Relaxed structures from a DFT study of benzotriazole adsorbed on bare Mo(110)

They can include metastable forms and reference structures, such as a clean host or a free molecule. Learned potentials proposed many of the starting structures, and made any amorphous part.

A slab (C6H5Mo64N3), relaxed in r2SCAN+rVV10 with the first 32 atoms held:
78
Lattice="10.8912 0 0 -3.6304 10.2683 0 0 0 28" pbc="T T F"
Mo 0.908 1.284 5
Mo 3.63 1.284 5
Mo 6.353 1.284 5
Mo 9.076 1.284 5
Mo 0 3.851 5
Mo 2.723 3.851 5
Mo 5.446 3.851 5
Mo 8.168 3.851 5
Mo -0.908 6.418 5
Mo 1.815 6.418 5
Mo 4.538 6.418 5
Mo 7.261 6.418 5
Mo -1.815 8.985 5
Mo 0.908 8.985 5
Mo 3.63 8.985 5
Mo 6.353 8.985 5
Mo 0 0 7.223
Mo 2.723 0 7.223
Mo 5.446 0 7.223
Mo 8.168 0 7.223
Mo -0.908 2.567 7.223
Mo 1.815 2.567 7.223
Mo 4.538 2.567 7.223
Mo 7.261 2.567 7.223
Mo -1.815 5.134 7.223
Mo 0.908 5.134 7.223
Mo 3.63 5.134 7.223
Mo 6.353 5.134 7.223
Mo -2.723 7.701 7.223
Mo 0 7.701 7.223
Mo 2.723 7.701 7.223
Mo 5.446 7.701 7.223
Mo 0.883 1.251 9.425
Mo 6.342 1.288 9.446
Mo -0.9 6.403 9.447
Mo 4.569 6.434 9.427
Mo 0.9 8.99 9.43
Mo 3.618 1.288 9.46
Mo 9.079 1.285 9.453
Mo 0.017 3.834 9.476
Mo 2.706 3.821 9.453
Mo 5.445 3.854 9.458
Mo 8.161 3.856 9.463
Mo 1.811 6.411 9.454
Mo 7.266 6.435 9.451
Mo -1.812 8.976 9.463
Mo 3.646 8.99 9.454
Mo 6.358 8.988 9.45
Mo 3.653 5.176 11.521
Mo 8.175 0.017 11.575
Mo 7.262 2.541 11.586
Mo -0.869 2.57 11.595
Mo -1.795 5.116 11.587
Mo -2.698 7.689 11.576
Mo 0.036 7.669 11.597
Mo 2.665 7.783 11.573
Mo -0.912 10.262 11.581
Mo 1.8 10.256 11.593
Mo 7.252 10.261 11.573
Mo 1.818 2.52 11.672
Mo 4.603 2.516 11.668
Mo 6.412 5.1 11.738
Mo 0.895 5.193 11.69
Mo 5.456 7.654 11.705
N 2.31 4.689 13.32
C 3.672 6.82 13.524
N 2.537 3.32 13.566
N 4.033 3.173 13.716
C 4.556 4.509 13.715
C 3.457 5.398 13.69
H 2.815 7.471 13.793
C 5.918 4.951 13.924
C 6.089 6.393 13.943
C 4.998 7.317 13.879
H 7.027 6.759 14.346
H 5.084 8.273 14.38
H 6.622 4.335 14.469
H 4.209 2.625 14.556

A slab (C6H5Mo64N3), relaxed in r2SCAN+rVV10 with the first 32 atoms held:
78
Lattice="10.8912 0 0 -3.6304 10.2683 0 0 0 28" pbc="T T F"
Mo 0.908 1.284 5
Mo 3.63 1.284 5
Mo 6.353 1.284 5
Mo 9.076 1.284 5
Mo 0 3.851 5
Mo 2.723 3.851 5
Mo 5.446 3.851 5
Mo 8.168 3.851 5
Mo -0.908 6.418 5
Mo 1.815 6.418 5
Mo 4.538 6.418 5
Mo 7.261 6.418 5
Mo -1.815 8.985 5
Mo 0.908 8.985 5
Mo 3.63 8.985 5
Mo 6.353 8.985 5
Mo 0 0 7.223
Mo 2.723 0 7.223
Mo 5.446 0 7.223
Mo 8.168 0 7.223
Mo -0.908 2.567 7.223
Mo 1.815 2.567 7.223
Mo 4.538 2.567 7.223
Mo 7.261 2.567 7.223
Mo -1.815 5.134 7.223
Mo 0.908 5.134 7.223
Mo 3.63 5.134 7.223
Mo 6.353 5.134 7.223
Mo -2.723 7.701 7.223
Mo 0 7.701 7.223
Mo 2.723 7.701 7.223
Mo 5.446 7.701 7.223
Mo 0.906 1.268 9.441
Mo 0.002 3.828 9.437
Mo 2.717 3.837 9.444
Mo 8.168 3.851 9.448
Mo 1.838 6.431 9.448
Mo 4.538 6.427 9.448
Mo -1.812 8.985 9.447
Mo 3.639 9.003 9.434
Mo 3.619 1.274 9.458
Mo 6.339 1.289 9.464
Mo 9.071 1.284 9.466
Mo 5.446 3.848 9.452
Mo -0.897 6.415 9.454
Mo 7.272 6.406 9.46
Mo 0.92 8.976 9.462
Mo 6.352 8.982 9.463
Mo 9.959 2.529 11.553
Mo 7.262 2.561 11.586
Mo 0.853 5.1 11.566
Mo 3.752 5.118 11.626
Mo 6.41 5.135 11.577
Mo 9.062 5.12 11.62
Mo -2.712 7.686 11.593
Mo -0.082 7.731 11.642
Mo 5.433 7.73 11.568
Mo -0.897 10.235 11.583
Mo -3.624 10.258 11.58
Mo 1.813 10.261 11.581
Mo 4.523 10.256 11.598
Mo 4.499 2.539 11.706
Mo 1.803 2.579 11.69
Mo 2.763 7.711 11.653
N 0.735 6.622 13.294
N 0.349 5.296 13.659
C 2.657 5.493 13.701
N 2.14 6.839 13.689
C 4.176 3.62 13.838
C 1.532 4.586 13.759
C 3.069 2.691 13.876
C 1.696 3.164 13.897
C 3.981 5.058 13.902
H 5.14 3.261 14.192
H 3.261 1.712 14.297
H 4.753 5.703 14.301
H 0.94 2.587 14.413
H 2.155 7.313 14.594

A slab (C6H5Mo64N3), relaxed in rev-vdW-DF2 with the first 32 atoms held:
78
Lattice="10.9054 0 0 -3.6351 10.2817 0 0 0 28.0364" pbc="T T F"
Mo 0.909 1.286 5.007
Mo 3.635 1.286 5.007
Mo 6.361 1.286 5.007
Mo 9.088 1.286 5.007
Mo 0 3.856 5.007
Mo 2.727 3.856 5.007
Mo 5.453 3.856 5.007
Mo 8.179 3.856 5.007
Mo -0.909 6.426 5.007
Mo 1.817 6.426 5.007
Mo 4.544 6.426 5.007
Mo 7.27 6.426 5.007
Mo -1.817 8.997 5.007
Mo 0.909 8.997 5.007
Mo 3.635 8.997 5.007
Mo 6.361 8.997 5.007
Mo 0 0 7.232
Mo 2.727 0 7.232
Mo 5.453 0 7.232
Mo 8.179 0 7.232
Mo -0.909 2.57 7.232
Mo 1.817 2.57 7.232
Mo 4.544 2.57 7.232
Mo 7.27 2.57 7.232
Mo -1.817 5.141 7.232
Mo 0.909 5.141 7.232
Mo 3.635 5.141 7.232
Mo 6.361 5.141 7.232
Mo -2.727 7.711 7.232
Mo 0 7.711 7.232
Mo 2.727 7.711 7.232
Mo 5.453 7.711 7.232
Mo 0.884 1.25 9.433
Mo 4.575 6.443 9.435
Mo 0.902 9.002 9.442
Mo 3.623 1.291 9.472
Mo 6.349 1.29 9.458
Mo 9.091 1.288 9.464
Mo 0.017 3.839 9.488
Mo 2.709 3.826 9.463
Mo 5.45 3.861 9.47
Mo 8.171 3.862 9.474
Mo -0.9 6.41 9.459
Mo 1.814 6.418 9.465
Mo 7.274 6.442 9.461
Mo -1.814 8.987 9.473
Mo 3.651 9.002 9.465
Mo 6.364 8.999 9.463
Mo 3.659 5.182 11.53
Mo 8.187 0.021 11.587
Mo 7.272 2.545 11.601
Mo -0.872 2.574 11.609
Mo -1.8 5.124 11.606
Mo -2.698 7.702 11.588
Mo 0.034 7.682 11.611
Mo 2.672 7.792 11.586
Mo -0.912 10.275 11.597
Mo 1.803 10.272 11.61
Mo 7.262 10.273 11.589
Mo 1.82 2.522 11.679
Mo 4.613 2.518 11.684
Mo 6.419 5.109 11.749
Mo 0.892 5.202 11.705
Mo 5.463 7.662 11.711
N 2.302 4.705 13.336
N 2.524 3.331 13.581
C 3.669 6.844 13.556
N 4.031 3.18 13.732
C 4.556 4.521 13.733
C 3.454 5.417 13.707
H 2.808 7.5 13.832
C 5.922 4.964 13.944
C 5.002 7.338 13.901
C 6.094 6.41 13.966
H 7.042 6.778 14.365
H 5.095 8.305 14.398
H 6.63 4.341 14.492
H 4.205 2.624 14.579

A slab (C6H5Mo64N3), relaxed in vdW-DF2 with the first 32 atoms held:
78
Lattice="11.1831 0 0 -3.7277 10.5435 0 0 0 28.7504" pbc="T T F"
Mo 0.932 1.318 5.134
Mo 3.727 1.318 5.134
Mo 6.523 1.318 5.134
Mo 9.319 1.318 5.134
Mo 0 3.954 5.134
Mo 2.796 3.954 5.134
Mo 5.592 3.954 5.134
Mo 8.387 3.954 5.134
Mo -0.932 6.59 5.134
Mo 1.864 6.59 5.134
Mo 4.66 6.59 5.134
Mo 7.456 6.59 5.134
Mo -1.864 9.226 5.134
Mo 0.932 9.226 5.134
Mo 3.727 9.226 5.134
Mo 6.523 9.226 5.134
Mo 0 0 7.417
Mo 2.796 0 7.417
Mo 5.592 0 7.417
Mo 8.387 0 7.417
Mo -0.932 2.636 7.417
Mo 1.864 2.636 7.417
Mo 4.66 2.636 7.417
Mo 7.456 2.636 7.417
Mo -1.864 5.272 7.417
Mo 0.932 5.272 7.417
Mo 3.727 5.272 7.417
Mo 6.523 5.272 7.417
Mo -2.796 7.907 7.417
Mo 0 7.907 7.417
Mo 2.796 7.907 7.417
Mo 5.592 7.907 7.417
Mo 0.905 1.279 9.667
Mo 3.715 1.326 9.718
Mo 6.508 1.324 9.697
Mo 9.323 1.321 9.707
Mo 0.02 3.937 9.739
Mo 2.778 3.922 9.717
Mo 5.593 3.957 9.717
Mo 8.377 3.964 9.718
Mo -0.923 6.573 9.701
Mo 1.855 6.585 9.709
Mo 4.694 6.606 9.687
Mo 7.456 6.605 9.71
Mo -1.86 9.216 9.714
Mo 0.927 9.229 9.686
Mo 3.742 9.234 9.709
Mo 6.522 9.227 9.708
Mo 3.747 5.314 11.788
Mo 2.779 0.007 11.892
Mo 8.401 0.028 11.878
Mo -0.889 2.637 11.902
Mo 7.442 2.616 11.894
Mo -1.853 5.26 11.905
Mo -2.767 7.91 11.878
Mo 0.045 7.872 11.906
Mo 2.754 7.994 11.887
Mo 1.849 10.534 11.903
Mo 7.449 10.538 11.888
Mo 1.854 2.561 12
Mo 4.745 2.566 11.992
Mo 6.581 5.233 12.046
Mo 0.895 5.354 12.01
Mo 5.61 7.878 12
N 2.341 4.858 13.7
N 2.539 3.465 13.926
C 3.711 6.993 14.025
N 4.115 3.302 14.085
C 3.508 5.554 14.069
C 4.606 4.662 14.152
H 2.868 7.624 14.321
C 5.967 5.116 14.366
C 5.056 7.464 14.354
C 6.131 6.547 14.486
H 5.171 8.464 14.75
H 6.69 4.463 14.836
H 4.254 2.748 14.932
H 7.08 6.914 14.854
